Relaxed structures from a DFT study of the aqueous cleavage of the Si-N bond of SiF3-NHSiH3 (a cluster model of silicon nitride) by water; 3 further explicit waters

They can include metastable forms and fragments. Learned potentials proposed many of the starting structures.

The reactants' complex (3 F, 12 H, 1 N, 4 O and 2 Si atoms, singlet), relaxed in B3LYP-D4 in a continuum of water:
22
pbc="F F F"
F -0.723 2.499 -2.81
Si -0.855 1.86 -1.355
F -2.266 1.115 -1.394
F -1.058 3.064 -0.333
N 0.465 0.923 -0.98
Si 1.516 -0.02 -2.007
O 0.949 -2.302 1.308
O -1.594 -1.833 0.362
O 1.014 0.37 1.838
O -1.719 0.546 1.753
H 0.673 0.835 0.03
H 1.469 -1.45 -1.62
H 2.916 0.455 -1.889
H 1.039 0.143 -3.398
H 0.047 -2.217 0.908
H 1.128 -0.609 1.736
H 1.532 -2.512 0.563
H -1.726 -0.969 0.825
H 1.68 0.665 2.476
H -0.754 0.573 1.955
H -2.16 0.472 2.612
H -1.573 -1.609 -0.58

The products' complex (3 F, 12 H, 1 N, 4 O and 2 Si atoms, singlet), relaxed in B3LYP-D4 in a continuum of water:
22
pbc="F F F"
F -3.465 0.124 1.099
Si -2.007 0.892 0.715
F -2.152 0.39 -0.848
F -0.51 1.637 0.264
N 0.916 0.202 -1.674
Si -0.018 -1.219 -2.345
O 2.865 -0.684 0.078
O -1.139 -0.097 1.747
O -2.651 2.359 1.152
O 1.522 -0.017 2.339
H 0.342 0.82 -1.064
H -1.061 -0.686 -3.235
H 0.991 -2.001 -3.087
H -0.534 -1.952 -1.178
H 2.405 -0.503 0.94
H 1.717 -0.131 -1.064
H -1.672 -0.741 2.236
H 0.552 -0.053 2.146
H -2.045 3.106 1.044
H 2.972 -1.647 0.042
H 1.651 -0.598 3.103
H 1.321 0.796 -2.41

An intermediate (3 F, 12 H, 1 N, 4 O and 2 Si atoms, singlet), relaxed in B3LYP-D4 in a continuum of water:
22
pbc="F F F"
F -1.92 0.069 0.105
Si -0.849 -1.276 0.136
F -2.143 -2.28 0.04
F 0.19 -2.636 0.222
N -0.043 -0.723 -1.3
Si 1.008 -1.689 -2.301
O 1.71 1.45 -0.298
O -1.783 2.618 1.083
O -0.38 -0.804 1.693
O 0.433 1.641 1.913
H -0.533 0.021 -1.797
H 2.312 -1.935 -1.641
H 0.424 -2.997 -2.69
H 1.25 -0.905 -3.54
H 1.2 0.689 -0.667
H 2.622 1.131 -0.213
H -2.035 1.752 0.697
H -2.445 2.801 1.769
H 0.253 -1.412 2.107
H 1.028 1.66 1.072
H 0.12 0.67 1.948
H -0.419 2.157 1.663

An intermediate (3 F, 12 H, 1 N, 4 O and 2 Si atoms, singlet), relaxed in B3LYP-D4 in a continuum of water:
22
pbc="F F F"
F 2.983 -1.028 -0.225
Si 1.961 0.241 -0.195
F 2.556 1.602 0.484
F 2.436 0.733 -1.717
N 1.496 -0.319 1.643
Si 0.659 0.884 2.714
O -1.955 -0.953 0.441
O 0.376 0.075 -0.567
O -3.063 -0.609 -2.065
O -0.729 0.534 -2.932
H 2.361 -0.627 2.107
H -0.216 1.716 1.869
H 1.72 1.677 3.363
H -0.126 0.122 3.707
H -1.827 -1.886 0.67
H 0.932 -1.175 1.566
H -1.068 -0.637 0.15
H -0.374 0.006 -3.663
H -2.771 -0.762 -1.132
H -3.811 0.004 -2
H -1.611 0.132 -2.722
H 0.071 0.271 -1.499

An intermediate (3 F, 12 H, 1 N, 4 O and 2 Si atoms, singlet), relaxed in B3LYP-D4 in a continuum of water:
22
pbc="F F F"
F 0.07 2.427 1.198
Si 0.486 0.801 1.032
F 1.984 1.1 1.625
F 0.962 -0.814 0.702
N -0.794 0.256 2.027
Si -1.23 -1.37 2.44
O 0.356 1.02 -0.681
O -0.435 3.198 -1.785
O 0.635 -0.652 -2.535
O 0.628 -2.914 -1.046
H -1.379 0.985 2.432
H -0.146 -2.093 3.153
H -1.605 -2.183 1.255
H -2.408 -1.287 3.34
H 0.055 1.907 -1.092
H 0.506 0.296 -1.423
H -0.39 3.128 -2.753
H 0.119 3.964 -1.563
H 0.628 -1.558 -2.127
H 1.499 -0.566 -2.969
H -0.243 -3.331 -0.955
H 0.702 -2.316 -0.276
